Relaxed structures: CuSn with Au on 2 of 10 Cu sites

The cell and atoms relaxed within their starting symmetry. The learned potential PET-MAD chose the sites of any additives.

The crystal (Au2Cu8Sn10), relaxed in r2SCAN:
{"group": "P-1", "cell": {"a": 6.616, "b": 7.262, "c": 8.877, "alpha": 65.89, "beta": 89.88, "gamma": 89.88}, "sites": [["Au", "2i", 0.1003, 0.6996, 0.6005], ["Cu", "1a", 0, 0, 0], ["Cu", "1e", 0.5, 0.5, 0], ["Cu", "2i", 0.2075, 0.4085, 0.1935], ["Cu", "2i", 0.2982, 0.1005, 0.8012], ["Cu", "2i", 0.4052, 0.8055, 0.3914], ["Sn", "2i", 0.0551, 0.0185, 0.2875], ["Sn", "2i", 0.1504, 0.3739, 0.9083], ["Sn", "2i", 0.266, 0.4136, 0.4966], ["Sn", "2i", 0.3537, 0.7844, 0.096], ["Sn", "2i", 0.4588, 0.8199, 0.7031]]}
